Relaxed structures: Y(0001) on LiF(110) (rock salt structure)

The metal film is strained to fit the substrate, and the learned potential PET-MAD placed it. DFT then relaxed the substrate's upper half and the film's two nearest planes, with the rest of the film rigid.

The interface (48 F, 48 Li and 32 Y atoms), relaxed in r2SCAN+rVV10:
128
Lattice="-8.4285 -3.9732 0 5.619 -7.9465 0 0 0 29.2554" pbc="T T F"
F -2.813 -9.932 5.5
F -0.003 -9.932 5.5
F -5.622 -5.959 5.5
F -2.813 -5.959 5.5
F -0.003 -5.959 5.5
F 2.806 -5.959 5.5
F -2.813 -1.986 5.5
F -0.003 -1.986 5.5
Li -2.81 -7.953 5.62
Li -0.001 -7.953 5.62
Li 2.809 -7.953 5.62
Li -5.62 -3.98 5.62
Li -2.81 -3.98 5.62
Li -0.001 -3.98 5.62
Li 2.809 -3.98 5.62
Li -0.001 -0.006 5.62
Li -1.409 -9.935 6.802
Li -4.218 -5.962 6.802
Li -1.409 -5.962 6.802
Li 1.401 -5.962 6.802
Li 4.21 -5.962 6.802
Li -4.218 -1.989 6.802
Li -1.409 -1.989 6.802
Li 1.401 -1.989 6.802
F -4.217 -7.945 6.854
F -1.407 -7.945 6.854
F 1.402 -7.945 6.854
F 4.212 -7.945 6.854
F -7.026 -3.972 6.854
F -4.217 -3.972 6.854
F -1.407 -3.972 6.854
F 1.402 -3.972 6.854
F -2.809 -9.933 8.313
F 0 -9.933 8.313
Li -2.809 -7.947 8.313
Li 0 -7.947 8.313
Li 2.81 -7.947 8.313
F -5.619 -5.96 8.313
F -2.81 -5.96 8.313
F 0 -5.96 8.313
F 2.81 -5.96 8.313
Li -5.619 -3.973 8.313
Li -2.809 -3.973 8.313
Li 0 -3.973 8.313
Li 2.81 -3.973 8.313
F -2.809 -1.987 8.313
F 0 -1.987 8.313
Li 0 0 8.313
Li -1.394 -9.922 9.647
Li -7.022 -5.958 9.646
Li 4.213 -5.961 9.648
F 4.204 -7.952 9.693
F -4.204 -7.941 9.695
F -1.406 -7.949 9.726
F 1.403 -7.943 9.723
Li -4.196 -5.963 9.673
Li -1.409 -5.96 9.705
Li 1.396 -5.971 9.654
F -7.013 -3.972 9.682
F -4.191 -3.982 9.717
F -1.423 -3.966 9.714
F 1.394 -3.972 9.684
Li -4.206 -1.984 9.706
Li -1.421 -1.985 9.673
F -2.817 -9.963 11.057
F 0.04 -9.94 11.11
Li -5.623 -7.915 11.087
F -5.592 -5.98 11.076
F -0.036 -5.956 11.119
F 2.807 -5.929 11.06
Li -5.556 -4 11.093
Li -0.045 -3.951 11.091
F -0.024 -1.964 11.077
Li 0.004 -0.031 11.082
Li -2.796 -7.978 11.188
Li 0.001 -7.948 11.201
Li 2.793 -7.909 11.189
F -2.767 -5.987 11.205
F -2.847 -1.953 11.198
Li -2.805 -3.966 11.284
Li -1.412 -10.121 12.267
Li -4.225 -9.909 12.346
Li 1.413 -5.794 12.31
Li 1.398 -1.999 12.321
F -6.941 -4.056 12.433
F 1.338 -3.902 12.45
Li -1.452 -1.94 12.448
F -4.309 -7.978 12.479
F 4.309 -7.893 12.471
Li -4.159 -5.991 12.455
F -1.287 -3.906 12.525
Li 1.364 -9.862 12.58
F -1.406 -8.236 12.586
F 1.389 -7.701 12.582
Li -1.355 -5.998 12.57
F -4.33 -4.017 12.555
Y -5.734 -4.323 14.614
Y 0.002 -3.698 14.652
Y -4.946 -8.045 14.781
Y 4.741 -7.744 14.788
Y -1.37 -8.863 14.917
Y 1.398 -7.099 14.968
Y -2.397 -5.813 15.729
Y -3.112 -2.271 15.712
Y 0.508 -1.281 17.621
Y -3.352 -9.55 17.74
Y 1.538 -4.749 17.793
Y -5.514 -2.699 17.942
Y -4.547 -6.119 18.022
Y 2.747 -8.093 18.13
Y -0.762 -7.266 18.115
Y -1.827 -3.72 18.214
Y -1.29 -9.212 20.869
Y -4.801 -8.219 20.869
Y 4.681 -7.722 20.869
Y 1.169 -6.729 20.869
Y -2.343 -5.735 20.869
Y -5.855 -4.742 20.869
Y 0.115 -3.252 20.869
Y -3.397 -2.259 20.869
Y -3.28 -9.709 23.711
Y 2.691 -8.219 23.711
Y -0.821 -7.225 23.711
Y -4.333 -6.232 23.711
Y 1.637 -4.742 23.711
Y -1.875 -3.749 23.711
Y -5.387 -2.755 23.711
Y 0.583 -1.265 23.711

The strained film alone (32 Y atoms), relaxed in r2SCAN+rVV10:
32
Lattice="-8.4285 -3.9732 0 5.619 -7.9465 0 0 0 29.2554" pbc="T T F"
Y -1.271 -9.243 15.117
Y -4.789 -8.234 15.131
Y 4.702 -7.738 15.096
Y 1.183 -6.742 15.108
Y -5.83 -4.757 15.095
Y 0.124 -3.275 15.1
Y -2.324 -5.752 15.154
Y -3.377 -2.277 15.173
Y -3.331 -9.655 17.94
Y -4.381 -6.178 17.948
Y 1.579 -4.686 17.942
Y -5.438 -2.707 17.948
Y 0.528 -1.213 17.933
Y 2.64 -8.157 17.956
Y -0.872 -7.177 17.956
Y -1.924 -3.692 17.964
Y -1.29 -9.212 20.869
Y -4.801 -8.219 20.869
Y 4.681 -7.722 20.869
Y 1.169 -6.729 20.869
Y -2.343 -5.735 20.869
Y -5.855 -4.742 20.869
Y 0.115 -3.252 20.869
Y -3.397 -2.259 20.869
Y -3.28 -9.709 23.711
Y 2.691 -8.219 23.711
Y -0.821 -7.225 23.711
Y -4.333 -6.232 23.711
Y 1.637 -4.742 23.711
Y -1.875 -3.749 23.711
Y -5.387 -2.755 23.711
Y 0.583 -1.265 23.711

The substrate's slab alone (48 F and 48 Li atoms), relaxed in r2SCAN+rVV10:
96
Lattice="-8.4285 -3.9732 0 5.619 -7.9465 0 0 0 29.2554" pbc="T T F"
F -2.813 -9.932 5.5
F -0.003 -9.932 5.5
F -5.622 -5.959 5.5
F -2.813 -5.959 5.5
F -0.003 -5.959 5.5
F 2.806 -5.959 5.5
F -2.813 -1.986 5.5
F -0.003 -1.986 5.5
Li -2.81 -7.953 5.62
Li -0.001 -7.953 5.62
Li 2.809 -7.953 5.62
Li -5.62 -3.98 5.62
Li -2.81 -3.98 5.62
Li -0.001 -3.98 5.62
Li 2.809 -3.98 5.62
Li -0.001 -0.006 5.62
Li -1.409 -9.935 6.802
Li -4.218 -5.962 6.802
Li -1.409 -5.962 6.802
Li 1.401 -5.962 6.802
Li 4.21 -5.962 6.802
Li -4.218 -1.989 6.802
Li -1.409 -1.989 6.802
Li 1.401 -1.989 6.802
F -4.217 -7.945 6.854
F -1.407 -7.945 6.854
F 1.402 -7.945 6.854
F 4.212 -7.945 6.854
F -7.026 -3.972 6.854
F -4.217 -3.972 6.854
F -1.407 -3.972 6.854
F 1.402 -3.972 6.854
F -2.809 -9.933 8.313
F 0 -9.933 8.313
Li -2.809 -7.947 8.313
Li 0 -7.947 8.313
Li 2.81 -7.947 8.313
F -5.619 -5.96 8.313
F -2.81 -5.96 8.313
F 0 -5.96 8.313
F 2.81 -5.96 8.313
Li -5.619 -3.973 8.313
Li -2.809 -3.973 8.313
Li 0 -3.973 8.313
Li 2.81 -3.973 8.313
F -2.809 -1.987 8.313
F 0 -1.987 8.313
Li 0 0 8.313
Li -1.406 -9.933 9.657
F -4.216 -7.947 9.681
F -1.406 -7.947 9.681
F 1.403 -7.947 9.681
F 4.213 -7.947 9.681
Li -4.216 -5.96 9.657
Li -1.407 -5.96 9.657
Li 1.403 -5.96 9.657
Li 4.213 -5.96 9.657
F -7.025 -3.973 9.681
F -4.216 -3.973 9.681
F -1.406 -3.973 9.681
F 1.403 -3.973 9.681
Li -4.216 -1.987 9.657
Li -1.407 -1.987 9.657
Li 1.403 -1.987 9.657
F -2.812 -9.933 11.12
F -0.003 -9.933 11.12
F -5.622 -5.96 11.12
F -2.812 -5.96 11.12
F -0.003 -5.96 11.12
F 2.807 -5.96 11.12
F -2.812 -1.987 11.12
F -0.003 -1.987 11.12
Li -2.812 -7.947 11.184
Li -0.003 -7.947 11.184
Li 2.807 -7.947 11.184
Li -5.622 -3.974 11.184
Li -2.812 -3.974 11.184
Li -0.003 -3.974 11.184
Li 2.807 -3.974 11.184
Li -0.003 0 11.184
Li -1.408 -9.934 12.353
Li -4.217 -5.96 12.353
Li -1.408 -5.96 12.353
Li 1.402 -5.96 12.353
Li 4.211 -5.96 12.353
Li -4.217 -1.987 12.353
Li -1.408 -1.987 12.353
Li 1.402 -1.987 12.353
F -4.218 -7.947 12.469
F -1.408 -7.947 12.469
F 1.401 -7.947 12.469
F 4.211 -7.947 12.469
F -7.027 -3.974 12.469
F -4.218 -3.974 12.469
F -1.408 -3.974 12.469
F 1.401 -3.974 12.469

The strained film alone (32 Y atoms), relaxed in r2SCAN+rVV10:
32
Lattice="-8.4285 -3.9732 0 5.619 -7.9465 0 0 0 29.2554" pbc="T T F"
Y -0.773 -9.239 14.784
Y -4.285 -8.246 14.784
Y 5.197 -7.749 14.784
Y 1.685 -6.756 14.784
Y -1.827 -5.763 14.784
Y -5.338 -4.769 14.784
Y 0.632 -3.279 14.784
Y -2.88 -2.286 14.784
Y -2.796 -9.683 17.568
Y 3.174 -8.193 17.568
Y -0.338 -7.2 17.568
Y -3.85 -6.206 17.568
Y -7.361 -5.213 17.568
Y 2.121 -4.717 17.568
Y -1.391 -3.723 17.568
Y -4.903 -2.73 17.568
Y -0.774 -9.223 20.497
Y -4.286 -8.23 20.497
Y 5.196 -7.733 20.497
Y 1.685 -6.74 20.497
Y -1.827 -5.747 20.497
Y -5.339 -4.753 20.497
Y 0.631 -3.263 20.497
Y -2.881 -2.27 20.497
Y -2.764 -9.72 23.339
Y 3.206 -8.23 23.339
Y -0.306 -7.237 23.339
Y -3.817 -6.243 23.339
Y -7.329 -5.25 23.339
Y 2.153 -4.753 23.339
Y -1.359 -3.76 23.339
Y -4.871 -2.767 23.339
